Relaxed structures from a DFT study of Si substituting for W at the (211) twin boundary in C11b WSi2

They can include metastable forms and reference structures, such as a clean host or a free molecule. Learned potentials proposed many of the starting structures, and made any amorphous part.

A periodic cell (Si109W53), relaxed in r2SCAN with the first 27 atoms held:
162
Lattice="9.3358 3.9674 0 -2.8725 7.9348 0 0 0 25.8618" pbc="T T T"
W 0.801 2.884 0
Si 3.208 4.11 0
Si 0.976 5.38 0
Si 8.158 5.38 0
W 2.955 6.852 0
Si -1.82 8.077 0
Si 5.362 8.077 0
Si 3.13 9.347 0
W 5.109 10.819 0
Si 2.856 1.69 1.214
Si 5.011 5.657 1.214
Si 7.165 9.625 1.214
W 5.042 3.079 1.57
W 0.015 7.047 1.57
W 7.197 7.046 1.57
Si 0.013 4.447 1.991
Si 7.195 4.447 1.991
Si 2.168 8.414 1.991
Si 0.013 4.447 23.871
Si 7.195 4.447 23.871
Si 2.168 8.414 23.871
W 5.042 3.079 24.292
W 0.015 7.047 24.292
W 7.197 7.046 24.292
Si 2.856 1.69 24.648
Si 5.011 5.657 24.648
Si 7.165 9.625 24.648
Si 0.037 1.909 2.444
Si 2.191 5.876 2.442
Si 4.348 9.844 2.44
W 2.147 3.317 2.958
W 4.301 7.285 2.954
W 6.456 11.253 2.963
Si 4.288 4.713 3.419
Si -0.738 8.682 3.424
Si 6.443 8.681 3.422
Si 4.319 2.181 3.856
Si -0.707 6.148 3.861
Si 6.474 6.148 3.858
W -0.714 3.578 4.342
W 6.465 3.577 4.342
W 1.439 7.544 4.34
Si 1.434 4.992 4.834
Si 8.618 4.993 4.839
Si 3.592 8.96 4.83
Si 1.447 2.453 5.266
Si 3.606 6.419 5.254
Si 5.76 10.386 5.266
W 3.6 3.853 5.767
W -1.418 7.82 5.786
W 5.756 7.814 5.77
Si -1.434 5.246 6.232
Si 5.75 5.249 6.224
Si 0.728 9.219 6.222
Si 5.754 2.713 6.697
Si 0.736 6.675 6.692
Si 7.907 6.681 6.693
W 0.715 4.113 7.161
W 7.897 4.113 7.156
W 2.885 8.078 7.15
Si 0.714 1.546 7.662
Si 2.874 5.516 7.652
Si 5.025 9.473 7.652
Si 2.874 2.965 8.085
Si -2.15 6.932 8.095
Si 5.036 6.928 8.097
W 5.033 4.363 8.607
W 0.021 8.349 8.597
W 7.166 8.349 8.604
Si 2.154 9.718 9.013
Si -0.004 5.782 9.064
Si 7.193 5.778 9.059
Si 0.055 3.24 9.515
Si 7.221 3.234 9.491
Si 2.163 7.22 9.485
W 0.019 0.675 9.945
W 2.179 4.667 9.941
W 4.286 8.612 9.998
Si 2.145 2.065 10.491
Si 4.298 6.053 10.52
Si 6.488 10.028 10.499
Si 4.292 3.568 10.914
Si -0.712 7.511 10.927
Si 6.485 7.471 10.942
W 6.5 4.848 11.343
W -0.69 4.878 11.351
Si -0.669 2.297 11.713
Si 1.484 6.157 11.775
Si 3.861 10.327 11.775
Si 2.223 8.484 11.85
Si 3.432 2.351 12.686
W 1.297 1.101 12.947
Si -1.657 6.539 12.921
Si 5.579 6.474 12.899
W 3.549 5.013 12.965
W 5.748 8.994 12.959
Si 1.149 3.791 13.056
Si 8.333 3.826 13.051
Si 3.545 7.608 13.547
Si 1.39 6.228 14.141
Si 3.524 10.215 14.089
Si -0.729 2.272 14.152
W -0.761 4.845 14.516
W 6.43 4.833 14.524
W 1.387 8.797 14.518
Si 4.253 3.434 14.878
Si -0.758 7.446 14.939
Si 6.466 7.42 14.95
Si 2.103 2.048 15.347
Si 4.277 5.966 15.427
Si 6.41 9.979 15.38
W 4.283 8.549 15.845
W -0.017 0.632 15.891
W 2.146 4.599 15.881
Si 0.004 3.204 16.365
Si 7.178 3.195 16.354
Si 2.138 7.151 16.389
Si -0.029 5.74 16.801
Si 7.161 5.735 16.809
Si 2.126 9.706 16.803
W 5.013 4.33 17.281
W -0.018 8.312 17.28
W 7.153 8.315 17.283
Si 2.858 2.932 17.762
Si -2.168 6.903 17.773
Si 5.016 6.901 17.775
Si 0.695 1.509 18.206
Si 2.853 5.468 18.209
Si 5.013 9.442 18.229
W 0.699 4.083 18.698
W 7.882 4.079 18.697
W 2.863 8.05 18.694
Si 5.733 2.683 19.172
Si 0.705 6.652 19.172
Si 7.889 6.652 19.174
Si -1.45 5.223 19.636
Si 5.729 5.219 19.631
Si 0.702 9.19 19.632
W 3.58 3.824 20.095
W -1.445 7.793 20.096
W 5.736 7.79 20.098
Si 1.433 2.43 20.597
Si 3.589 6.395 20.6
Si 5.743 10.365 20.6
Si 1.421 4.973 21.026
Si 8.602 4.973 21.025
Si 3.576 8.94 21.028
W -0.727 3.561 21.521
W 6.455 3.56 21.522
W 1.429 7.528 21.518
Si 4.308 2.167 22.004
Si -0.718 6.135 22.005
Si 6.463 6.133 22.006
Si 4.279 4.702 22.44
Si -0.748 8.67 22.44
Si 6.434 8.669 22.441
W 2.137 3.307 22.904
W 4.291 7.273 22.905
W 6.446 11.242 22.904
Si 0.032 1.901 23.418
Si 2.186 5.868 23.418
Si 4.34 9.836 23.419

A periodic cell (Si109W53), relaxed in r2SCAN with the first 27 atoms held:
162
Lattice="9.3358 3.9674 0 -2.8725 7.9348 0 0 0 25.8618" pbc="T T T"
W 0.801 2.884 0
Si 3.208 4.11 0
Si 0.976 5.38 0
Si 8.158 5.38 0
W 2.955 6.852 0
Si -1.82 8.077 0
Si 5.362 8.077 0
Si 3.13 9.347 0
W 5.109 10.819 0
Si 2.856 1.69 1.214
Si 5.011 5.657 1.214
Si 7.165 9.625 1.214
W 5.042 3.079 1.57
W 0.015 7.047 1.57
W 7.197 7.046 1.57
Si 0.013 4.447 1.991
Si 7.195 4.447 1.991
Si 2.168 8.414 1.991
Si 0.013 4.447 23.871
Si 7.195 4.447 23.871
Si 2.168 8.414 23.871
W 5.042 3.079 24.292
W 0.015 7.047 24.292
W 7.197 7.046 24.292
Si 2.856 1.69 24.648
Si 5.011 5.657 24.648
Si 7.165 9.625 24.648
Si 0.033 1.906 2.44
Si 2.189 5.873 2.437
Si 4.343 9.842 2.44
W 2.141 3.314 2.951
W 4.296 7.282 2.952
W 6.449 11.249 2.953
Si 4.283 4.712 3.417
Si -0.745 8.678 3.417
Si 6.436 8.679 3.419
Si 4.313 2.177 3.853
Si -0.717 6.143 3.855
Si 6.466 6.144 3.858
W -0.723 3.571 4.336
W 6.46 3.574 4.339
W 1.432 7.538 4.332
Si 1.426 4.985 4.827
Si 8.607 4.987 4.835
Si 3.581 8.955 4.83
Si 1.438 2.444 5.254
Si 3.594 6.411 5.256
Si 5.748 10.38 5.261
W 3.587 3.841 5.753
W -1.441 7.808 5.755
W 5.741 7.81 5.761
Si -1.449 5.241 6.223
Si 5.733 5.242 6.231
Si 0.71 9.206 6.213
Si 5.742 2.706 6.685
Si 0.717 6.666 6.671
Si 7.894 6.675 6.689
W 0.708 4.102 7.149
W 2.86 8.069 7.146
W 7.89 4.108 7.166
Si 0.708 1.534 7.642
Si 2.859 5.496 7.644
Si 5.006 9.468 7.654
Si 2.877 2.96 8.064
Si -2.158 6.923 8.083
Si 5.015 6.925 8.08
W 5.011 4.37 8.573
W -0.004 8.329 8.551
W 7.167 8.345 8.576
Si -0.015 5.759 9.043
Si 2.138 9.74 9.04
Si 7.149 5.778 9.053
Si 0.006 3.237 9.504
Si 7.179 3.236 9.511
Si 2.164 7.188 9.48
W 0.006 0.687 9.959
W 2.156 4.611 9.957
W 4.292 8.601 9.956
Si 2.165 2.056 10.365
Si 4.258 6.018 10.464
Si 6.404 10.012 10.476
Si -0.701 7.44 10.898
Si 6.392 7.482 10.928
Si 4.254 3.456 10.997
W -0.754 4.875 11.349
W 6.399 4.864 11.342
W 1.434 8.805 11.306
Si 1.471 6.269 11.702
Si 8.435 6.324 11.698
Si 3.552 10.206 11.72
Si 0.838 0.94 12.497
Si 2.994 2.315 12.947
Si 8.1 3.707 12.927
Si 1.113 4.026 12.919
W 3.486 4.998 12.929
Si 5.433 6.518 12.946
Si 3.236 7.791 12.945
W 5.667 9.023 12.932
Si -1.71 6.542 12.978
Si -0.712 2.214 14.119
Si 3.563 10.192 14.148
Si 1.466 6.253 14.176
W -0.713 4.814 14.505
W 6.435 4.845 14.508
W 1.435 8.794 14.552
Si 4.272 3.453 14.874
Si 6.468 7.439 14.924
Si -0.727 7.465 14.963
Si 4.278 6.005 15.397
Si 6.429 9.999 15.386
Si 2.129 2.01 15.458
W 2.172 4.595 15.909
W 4.319 8.579 15.896
W 0.017 0.644 15.97
Si 0.022 3.203 16.36
Si 7.2 3.216 16.355
Si 2.181 7.174 16.384
Si -0.005 5.748 16.8
Si 7.176 5.759 16.803
Si 2.153 9.722 16.816
W 5.029 4.356 17.282
W 0.019 8.311 17.319
W 7.183 8.328 17.287
Si 2.887 2.939 17.782
Si -2.138 6.9 17.785
Si 5.034 6.91 17.777
Si 0.725 1.52 18.231
Si 2.872 5.481 18.215
Si 5.023 9.452 18.205
W 0.722 4.088 18.718
W 7.899 4.093 18.709
W 2.877 8.057 18.716
Si 5.755 2.694 19.174
Si 0.728 6.653 19.184
Si 7.906 6.662 19.172
Si -1.435 5.227 19.639
Si 5.745 5.23 19.629
Si 0.723 9.196 19.647
W 3.599 3.831 20.107
W -1.43 7.797 20.112
W 5.752 7.798 20.103
Si 1.448 2.436 20.607
Si 3.603 6.403 20.603
Si 5.757 10.371 20.599
Si 1.435 4.978 21.033
Si 8.615 4.98 21.027
Si 3.59 8.948 21.03
W -0.715 3.564 21.53
W 6.467 3.566 21.527
W 1.44 7.532 21.531
Si 4.319 2.171 22.007
Si -0.709 6.137 22.007
Si 6.472 6.138 22.003
Si 4.288 4.708 22.442
Si -0.739 8.674 22.443
Si 6.442 8.675 22.441
W 2.147 3.312 22.913
W 4.301 7.279 22.911
W 6.453 11.246 22.911
Si 0.037 1.903 23.421
Si 2.193 5.87 23.423
Si 4.346 9.838 23.421

A periodic cell (Si109W53), relaxed in r2SCAN with the first 27 atoms held:
162
Lattice="9.3358 3.9674 0 -2.8725 7.9348 0 0 0 25.8618" pbc="T T T"
W 0.801 2.884 0
Si 3.208 4.11 0
Si 0.976 5.38 0
Si 8.158 5.38 0
W 2.955 6.852 0
Si -1.82 8.077 0
Si 5.362 8.077 0
Si 3.13 9.347 0
W 5.109 10.819 0
Si 2.856 1.69 1.214
Si 5.011 5.657 1.214
Si 7.165 9.625 1.214
W 5.042 3.079 1.57
W 0.015 7.047 1.57
W 7.197 7.046 1.57
Si 0.013 4.447 1.991
Si 7.195 4.447 1.991
Si 2.168 8.414 1.991
Si 0.013 4.447 23.871
Si 7.195 4.447 23.871
Si 2.168 8.414 23.871
W 5.042 3.079 24.292
W 0.015 7.047 24.292
W 7.197 7.046 24.292
Si 2.856 1.69 24.648
Si 5.011 5.657 24.648
Si 7.165 9.625 24.648
Si 0.033 1.904 2.44
Si 2.188 5.869 2.43
Si 4.344 9.838 2.436
W 2.138 3.308 2.965
W 4.293 7.279 2.961
W 6.447 11.245 2.969
Si 4.283 4.704 3.407
Si -0.749 8.671 3.417
Si 6.434 8.673 3.423
Si 4.316 2.165 3.841
Si -0.72 6.139 3.856
Si 6.466 6.141 3.857
W 6.454 3.566 4.346
W 1.425 7.53 4.345
W -0.715 3.572 4.376
Si 1.428 4.979 4.824
Si 8.601 4.976 4.839
Si 3.58 8.948 4.836
Si 3.599 6.411 5.241
Si 1.442 2.43 5.256
Si 5.74 10.372 5.265
W 3.592 3.826 5.76
W -1.448 7.802 5.78
W 5.736 7.8 5.774
Si -1.457 5.232 6.235
Si 5.741 5.23 6.22
Si 0.715 9.176 6.209
Si 5.743 2.685 6.69
Si 0.704 6.659 6.696
Si 7.888 6.662 6.705
W 0.741 4.102 7.22
W 7.863 4.094 7.184
W 2.861 8.042 7.172
Si 2.905 5.504 7.533
Si 0.697 1.519 7.667
Si 5.007 9.454 7.666
Si 2.913 2.877 7.998
Si -2.17 6.917 8.099
Si 5.033 6.908 8.101
W 4.971 4.351 8.62
W 0.008 8.31 8.601
W 7.161 8.327 8.579
Si -0.095 5.754 9.07
Si 7.172 5.753 9.082
Si 2.156 9.715 9.088
Si -0.061 3.228 9.51
Si 7.216 3.212 9.538
Si 2.185 7.199 9.535
Si 2.224 4.509 9.736
W 0.021 0.674 9.967
W 4.32 8.57 9.965
Si 2.121 2.02 10.522
Si 6.413 10.003 10.499
Si 4.318 6.01 10.572
Si 6.446 7.439 10.941
Si 4.408 3.472 11.009
Si -0.723 7.443 10.973
W -0.774 4.846 11.363
W 6.482 4.843 11.369
W 1.422 8.813 11.366
Si -0.681 2.297 11.746
Si 1.486 6.094 11.713
Si 3.632 10.187 11.759
W 1.359 1.102 12.934
Si 3.316 2.59 12.93
Si 5.527 6.529 12.945
W 5.698 9.013 12.928
Si 8.294 3.82 12.983
Si 1.085 3.86 13.028
W 3.547 5.083 12.966
Si -1.687 6.544 12.959
Si 3.276 7.798 13.063
Si 1.421 6.283 14.128
Si 3.576 10.235 14.132
Si -0.72 2.295 14.15
W -0.752 4.87 14.518
W 6.45 4.864 14.517
W 1.388 8.842 14.519
Si 4.295 3.49 14.938
Si -0.736 7.469 14.948
Si 6.452 7.463 14.944
Si 2.109 2.078 15.391
Si 4.265 6.034 15.376
Si 6.414 10.008 15.387
W 0 0.664 15.89
W 2.15 4.633 15.88
W 4.305 8.595 15.871
Si 0.012 3.236 16.367
Si 7.194 3.231 16.361
Si 2.16 7.201 16.359
Si -0.013 5.773 16.806
Si 7.168 5.769 16.806
Si 2.141 9.737 16.803
W 5.02 4.375 17.281
W -0.009 8.343 17.287
W 7.172 8.344 17.282
Si 2.869 2.963 17.774
Si -2.158 6.928 17.777
Si 5.022 6.928 17.773
Si 0.704 1.534 18.207
Si 2.858 5.501 18.202
Si 5.012 9.466 18.204
W 0.708 4.107 18.702
W 7.889 4.105 18.701
W 2.865 8.073 18.699
Si 5.741 2.706 19.17
Si 0.715 6.675 19.171
Si 7.896 6.674 19.172
Si -1.446 5.243 19.635
Si 5.735 5.242 19.633
Si 0.709 9.211 19.634
W 3.588 3.843 20.097
W -1.44 7.81 20.099
W 5.742 7.81 20.097
Si 1.439 2.446 20.599
Si 3.593 6.413 20.597
Si 5.747 10.38 20.598
Si 1.426 4.988 21.026
Si 8.607 4.988 21.026
Si 3.58 8.955 21.025
W -0.723 3.573 21.522
W 6.459 3.573 21.522
W 1.432 7.541 21.521
Si 4.311 2.177 22.003
Si -0.716 6.145 22.003
Si 6.466 6.144 22.003
Si 4.282 4.711 22.44
Si -0.745 8.679 22.441
Si 6.436 8.679 22.441
W 2.14 3.315 22.907
W 4.295 7.282 22.906
W 6.449 11.249 22.907
Si 0.033 1.906 23.417
Si 2.187 5.874 23.416
Si 4.341 9.841 23.416

A slab (Si109W53), relaxed in r2SCAN with the first 27 atoms held:
162
Lattice="9.3358 3.9674 0 -2.8725 7.9348 0 0 0 38.05" pbc="T T F"
Si 0.029 4.459 16.328
Si 7.211 4.459 16.328
Si 2.183 8.426 16.328
W 5.057 3.091 16.752
W 0.03 7.058 16.752
W 7.212 7.058 16.752
Si 2.868 1.698 17.099
Si 5.023 5.665 17.099
Si 7.177 9.633 17.099
W 0.805 2.892 18.322
Si 3.208 4.113 18.301
Si 0.98 5.388 18.327
Si 8.161 5.387 18.327
W 2.959 6.859 18.322
Si -1.819 8.081 18.301
Si 5.363 8.081 18.301
Si 3.134 9.355 18.327
W 5.113 10.826 18.322
Si 2.838 1.694 19.545
Si 4.993 5.662 19.545
Si 7.147 9.629 19.545
W 5.024 3.082 19.888
W -0.003 7.05 19.888
W 7.179 7.05 19.888
Si 0.002 4.45 20.311
Si 7.183 4.449 20.311
Si 2.156 8.417 20.311
Si 1.235 6.332 6.495
Si 8.416 6.332 6.495
Si 3.389 10.3 6.495
W -0.726 4.819 7.057
W 6.456 4.819 7.057
W 1.429 8.786 7.057
Si 4.273 3.494 7.413
Si -0.754 7.461 7.413
Si 6.428 7.461 7.413
Si 2.177 2.005 7.846
Si 4.332 5.972 7.846
Si 6.486 9.94 7.846
W 0.004 0.66 8.361
W 2.158 4.627 8.361
W 4.312 8.595 8.361
Si 0.027 3.202 8.73
Si 7.209 3.202 8.73
Si 2.182 7.17 8.73
Si 0.004 5.775 9.274
Si 7.185 5.776 9.274
Si 2.158 9.743 9.274
W 5.041 4.364 9.784
W 0.014 8.332 9.784
W 7.195 8.332 9.784
Si 2.884 2.96 10.198
Si -2.143 6.927 10.198
Si 5.038 6.927 10.198
Si 0.731 1.537 10.644
Si 2.885 5.504 10.644
Si 5.039 9.472 10.644
W 0.737 4.106 11.155
W 7.918 4.106 11.155
W 2.891 8.074 11.155
Si 5.768 2.704 11.621
Si 0.741 6.671 11.621
Si 7.923 6.671 11.621
Si -1.421 5.253 12.089
Si 5.76 5.253 12.089
Si 0.733 9.22 12.089
W 3.608 3.848 12.567
W -1.419 7.816 12.567
W 5.762 7.816 12.567
Si 1.462 2.45 13.047
Si 3.616 6.418 13.047
Si 5.77 10.385 13.047
Si 1.447 4.995 13.47
Si 8.629 4.995 13.47
Si 3.602 8.962 13.47
W -0.699 3.582 13.981
W 6.482 3.582 13.981
W 1.455 7.549 13.981
Si 4.332 2.186 14.457
Si -0.695 6.153 14.457
Si 6.486 6.153 14.457
Si 4.301 4.722 14.888
Si -0.726 8.69 14.888
Si 6.455 8.69 14.888
W 2.158 3.325 15.372
W 4.312 7.293 15.372
W 6.467 11.26 15.372
Si 0.049 1.916 15.869
Si 2.204 5.883 15.869
Si 4.358 9.851 15.869
Si 0.022 1.909 20.768
Si 2.177 5.876 20.765
Si 4.331 9.845 20.767
W 2.129 3.316 21.284
W 4.284 7.284 21.283
W 6.437 11.251 21.284
Si 4.27 4.712 21.748
Si -0.759 8.678 21.749
Si 6.424 8.68 21.749
Si 4.302 2.176 22.18
Si -0.727 6.143 22.183
Si 6.456 6.144 22.182
W -0.735 3.571 22.663
W 6.449 3.572 22.663
W 1.42 7.538 22.659
Si 1.414 4.986 23.162
Si 8.595 4.988 23.169
Si 3.569 8.954 23.163
Si 1.429 2.444 23.587
Si 3.584 6.411 23.586
Si 5.739 10.38 23.59
W 3.58 3.842 24.09
W -1.45 7.808 24.091
W 5.734 7.81 24.091
Si -1.458 5.238 24.561
Si 5.732 5.24 24.552
Si 0.703 9.204 24.551
Si 5.734 2.7 25.021
Si 0.705 6.666 25.017
Si 7.882 6.668 25.029
W 0.697 4.1 25.487
W 7.883 4.104 25.502
W 2.856 8.064 25.478
Si 0.703 1.536 25.965
Si 2.855 5.502 25.963
Si 5.011 9.47 25.963
Si 2.856 2.958 26.413
Si -2.168 6.922 26.433
Si 5.013 6.923 26.427
W 5.009 4.358 26.897
W -0.016 8.32 26.893
W 7.16 8.326 26.911
Si -0.031 5.741 27.392
Si 7.155 5.753 27.417
Si 2.139 9.714 27.383
Si -0.025 3.213 27.862
Si 7.154 3.212 27.873
Si 2.138 7.172 27.851
W 0.002 0.659 28.311
W 2.119 4.598 28.298
W 4.28 8.582 28.278
Si 2.151 2.061 28.731
Si 4.288 6.037 28.793
Si 6.438 9.993 28.794
Si 4.239 3.489 29.175
Si -0.684 7.382 29.236
Si 6.423 7.442 29.331
W -0.73 4.892 29.708
W 6.453 4.872 29.721
W 1.416 8.854 29.655
Si 1.451 6.291 30.246
Si 8.502 6.261 30.175
Si 3.631 10.195 30.275
Si 8.516 3.712 30.67
Si 3.557 7.702 30.67
Si 1.405 3.891 30.764
Si 1.366 1.042 30.872
W 3.585 5.098 30.986
W 5.727 9.082 31.014
Si 4.404 2.801 31.442
Si -1.533 6.343 31.714
Si 5.496 6.629 31.666

A slab (Si109W53), relaxed in r2SCAN with the first 27 atoms held:
162
Lattice="9.3358 3.9674 0 -2.8725 7.9348 0 0 0 38.05" pbc="T T F"
Si 0.029 4.459 16.328
Si 7.211 4.459 16.328
Si 2.183 8.426 16.328
W 5.057 3.091 16.752
W 0.03 7.058 16.752
W 7.212 7.058 16.752
Si 2.868 1.698 17.099
Si 5.023 5.665 17.099
Si 7.177 9.633 17.099
W 0.805 2.892 18.322
Si 3.208 4.113 18.301
Si 0.98 5.388 18.327
Si 8.161 5.387 18.327
W 2.959 6.859 18.322
Si -1.819 8.081 18.301
Si 5.363 8.081 18.301
Si 3.134 9.355 18.327
W 5.113 10.826 18.322
Si 2.838 1.694 19.545
Si 4.993 5.662 19.545
Si 7.147 9.629 19.545
W 5.024 3.082 19.888
W -0.003 7.05 19.888
W 7.179 7.05 19.888
Si 0.002 4.45 20.311
Si 7.183 4.449 20.311
Si 2.156 8.417 20.311
Si 1.4 6.116 6.426
Si 2.736 8.046 6.42
Si 3.343 10.286 6.423
Si 8.437 6.321 6.481
W -0.709 4.838 7.03
W 6.444 4.814 7.036
Si 4.266 3.502 7.432
Si 6.47 7.442 7.406
Si -0.726 7.414 7.476
Si 4.331 5.966 7.791
Si 6.498 9.951 7.811
Si 2.166 2.049 7.98
W 4.322 8.565 8.332
W 0.052 0.672 8.358
W 2.151 4.643 8.4
Si 0.012 3.217 8.726
Si 7.232 3.2 8.713
Si 2.088 7.209 8.723
Si 2.138 9.738 9.238
Si -0.003 5.763 9.296
Si 7.191 5.753 9.257
W 5.038 4.343 9.761
W 0.017 8.335 9.793
W 7.182 8.325 9.768
Si -2.147 6.923 10.199
Si 5.031 6.914 10.19
Si 2.882 2.959 10.25
Si 2.888 5.516 10.644
Si 0.718 1.544 10.653
Si 5.035 9.474 10.665
W 7.913 4.106 11.149
W 0.728 4.108 11.163
W 2.904 8.074 11.158
Si 5.766 2.705 11.603
Si 0.748 6.673 11.632
Si 7.916 6.674 11.619
Si 5.761 5.249 12.09
Si -1.424 5.25 12.094
Si 0.746 9.221 12.098
W 3.61 3.855 12.57
W -1.415 7.819 12.558
W 5.767 7.815 12.562
Si 3.616 6.423 13.049
Si 5.773 10.388 13.048
Si 1.462 2.451 13.054
Si 1.447 4.995 13.477
Si 8.629 4.994 13.47
Si 3.602 8.961 13.468
W -0.699 3.58 13.982
W 6.482 3.581 13.978
W 1.455 7.548 13.986
Si 4.335 2.188 14.46
Si -0.694 6.154 14.458
Si 6.487 6.153 14.457
Si 4.303 4.723 14.892
Si -0.726 8.689 14.889
Si 6.455 8.689 14.889
W 2.16 3.326 15.373
W 4.315 7.294 15.371
W 6.467 11.26 15.37
Si 0.049 1.916 15.872
Si 2.205 5.885 15.873
Si 4.359 9.852 15.872
Si 0.023 1.909 20.77
Si 2.177 5.877 20.77
Si 4.332 9.844 20.77
W 2.13 3.316 21.281
W 4.284 7.284 21.281
W 6.439 11.251 21.281
Si 4.271 4.712 21.751
Si -0.756 8.679 21.751
Si 6.425 8.68 21.751
Si 4.302 2.175 22.185
Si -0.725 6.143 22.184
Si 6.457 6.143 22.185
W -0.732 3.571 22.657
W 6.449 3.571 22.657
W 1.422 7.538 22.657
Si 1.415 4.988 23.167
Si 8.597 4.988 23.167
Si 3.569 8.956 23.167
Si 1.431 2.443 23.589
Si 3.586 6.41 23.589
Si 5.74 10.378 23.589
W 3.58 3.841 24.088
W -1.447 7.808 24.088
W 5.735 7.808 24.088
Si -1.451 5.239 24.561
Si 5.73 5.239 24.561
Si 0.703 9.206 24.561
Si 5.731 2.698 25.028
Si 0.704 6.666 25.028
Si 7.886 6.666 25.028
W 0.701 4.099 25.479
W 7.883 4.099 25.479
W 2.856 8.067 25.479
Si 0.706 1.535 25.962
Si 2.86 5.502 25.962
Si 5.014 9.47 25.962
Si 2.862 2.952 26.434
Si -2.165 6.919 26.434
Si 5.016 6.919 26.434
W 5.015 4.355 26.9
W -0.012 8.322 26.9
W 7.169 8.322 26.9
Si -0.021 5.753 27.41
Si 7.16 5.753 27.41
Si 2.134 9.72 27.41
Si -0.021 3.21 27.858
Si 7.16 3.21 27.858
Si 2.133 7.178 27.858
W -0.02 0.646 28.268
W 2.134 4.613 28.268
W 4.289 8.581 28.268
Si 2.125 2.058 28.782
Si 4.28 6.025 28.782
Si 6.434 9.992 28.782
Si 4.304 3.452 29.322
Si -0.723 7.419 29.322
Si 6.458 7.419 29.322
W -0.747 4.877 29.693
W 6.434 4.877 29.693
W 1.407 8.845 29.693
Si -0.729 2.254 30.209
Si 1.426 6.221 30.209
Si 3.58 10.189 30.209
Si 1.368 3.743 30.64
Si 8.549 3.743 30.64
Si 3.522 7.71 30.64
W 1.395 1.1 30.996
W 3.549 5.067 30.996
W 5.704 9.035 30.996
Si 3.356 2.613 31.559
Si -1.671 6.58 31.559
Si 5.511 6.58 31.559

A slab (Si109W53), relaxed in r2SCAN with the first 27 atoms held:
162
Lattice="9.3358 3.9674 0 -2.8725 7.9348 0 0 0 38.05" pbc="T T F"
Si 0.029 4.459 16.328
Si 7.211 4.459 16.328
Si 2.183 8.426 16.328
W 5.057 3.091 16.752
W 0.03 7.058 16.752
W 7.212 7.058 16.752
Si 2.868 1.698 17.099
Si 5.023 5.665 17.099
Si 7.177 9.633 17.099
W 0.805 2.892 18.322
Si 3.208 4.113 18.301
Si 0.98 5.388 18.327
Si 8.161 5.387 18.327
W 2.959 6.859 18.322
Si -1.819 8.081 18.301
Si 5.363 8.081 18.301
Si 3.134 9.355 18.327
W 5.113 10.826 18.322
Si 2.838 1.694 19.545
Si 4.993 5.662 19.545
Si 7.147 9.629 19.545
W 5.024 3.082 19.888
W -0.003 7.05 19.888
W 7.179 7.05 19.888
Si 0.002 4.45 20.311
Si 7.183 4.449 20.311
Si 2.156 8.417 20.311
Si 1.261 6.212 6.461
Si 8.403 6.307 6.485
Si 3.798 10.286 6.628
W -0.715 4.806 7.073
W 6.467 4.784 7.054
Si 4.286 3.526 7.416
Si 6.445 7.458 7.403
Si -0.701 7.406 7.47
Si 4.34 5.981 7.838
Si 6.518 9.948 7.823
Si 2.191 2.057 7.957
W 2.134 4.659 8.348
W 0.069 0.664 8.357
W 4.332 8.596 8.381
Si 2.125 7.261 8.551
Si 0.017 3.199 8.751
Si 7.223 3.236 8.824
Si 2.136 9.715 9.158
Si 0.016 5.766 9.293
Si 7.195 5.764 9.262
W 5.034 4.353 9.769
W 0.022 8.334 9.778
W 7.184 8.316 9.776
Si 2.889 2.968 10.234
Si -2.144 6.917 10.202
Si 5.035 6.912 10.214
Si 2.868 5.534 10.617
Si 0.734 1.539 10.653
Si 5.033 9.464 10.664
W 0.732 4.106 11.161
W 7.92 4.107 11.163
W 2.902 8.076 11.17
Si 5.761 2.697 11.6
Si 0.756 6.676 11.625
Si 7.923 6.668 11.63
Si -1.42 5.248 12.093
Si 5.758 5.248 12.092
Si 0.75 9.223 12.084
W 3.607 3.855 12.566
W -1.411 7.816 12.555
W 5.774 7.812 12.572
Si 3.615 6.422 13.042
Si 1.466 2.451 13.053
Si 5.775 10.384 13.051
Si 1.45 4.997 13.475
Si 8.633 4.993 13.479
Si 3.601 8.96 13.462
W -0.694 3.58 13.984
W 6.484 3.58 13.98
W 1.452 7.548 13.988
Si 4.334 2.188 14.456
Si -0.691 6.153 14.456
Si 6.488 6.152 14.458
Si 4.303 4.723 14.89
Si -0.723 8.689 14.887
Si 6.455 8.688 14.891
W 2.161 3.326 15.373
W 4.314 7.294 15.371
W 6.469 11.26 15.372
Si 0.052 1.916 15.873
Si 2.204 5.885 15.87
Si 4.358 9.85 15.87
Si 0.023 1.909 20.769
Si 2.177 5.877 20.77
Si 4.332 9.844 20.77
W 2.129 3.316 21.281
W 4.284 7.284 21.28
W 6.439 11.251 21.282
Si 4.271 4.712 21.75
Si -0.756 8.679 21.751
Si 6.426 8.68 21.75
Si 4.302 2.175 22.184
Si -0.724 6.143 22.185
Si 6.457 6.144 22.184
W -0.732 3.572 22.657
W 6.449 3.571 22.657
W 1.422 7.538 22.659
Si 1.415 4.988 23.168
Si 8.598 4.989 23.164
Si 3.57 8.954 23.167
Si 1.431 2.443 23.589
Si 3.586 6.41 23.589
Si 5.74 10.377 23.591
W 3.58 3.84 24.087
W -1.447 7.807 24.09
W 5.734 7.808 24.087
Si -1.453 5.238 24.566
Si 5.73 5.241 24.558
Si 0.701 9.205 24.56
Si 5.732 2.698 25.023
Si 0.704 6.663 25.029
Si 7.886 6.669 25.028
W 0.703 4.098 25.481
W 7.882 4.101 25.474
W 2.855 8.066 25.483
Si 0.704 1.534 25.965
Si 2.858 5.5 25.962
Si 5.014 9.464 25.968
Si 2.859 2.947 26.434
Si -2.168 6.918 26.441
Si 5.018 6.926 26.433
W 5.01 4.357 26.893
W -0.012 8.316 26.898
W 7.167 8.325 26.903
Si -0.028 5.75 27.413
Si 7.163 5.769 27.399
Si 2.13 9.718 27.396
Si 7.169 3.221 27.816
Si -0.02 3.21 27.867
Si 2.131 7.165 27.856
W -0.018 0.647 28.269
W 2.142 4.601 28.273
W 4.271 8.587 28.287
Si 2.134 2.043 28.8
Si 4.287 6.021 28.77
Si 6.422 9.993 28.814
Si 4.302 3.445 29.288
Si -0.722 7.424 29.331
Si 6.45 7.449 29.357
W -0.745 4.88 29.703
W 6.442 4.899 29.656
W 1.425 8.838 29.694
Si 3.601 10.296 30.122
Si -0.729 2.262 30.208
Si 1.423 6.174 30.221
Si 1.388 3.726 30.663
Si 8.543 3.775 30.658
Si 3.482 7.586 30.662
W 1.387 1.1 31.014
W 3.578 5.035 30.989
W 5.604 9.061 31.045
Si 5.545 6.544 31.546
Si 3.463 2.497 31.628
Si -1.684 6.558 31.555
Si 2.833 9.32 32.13
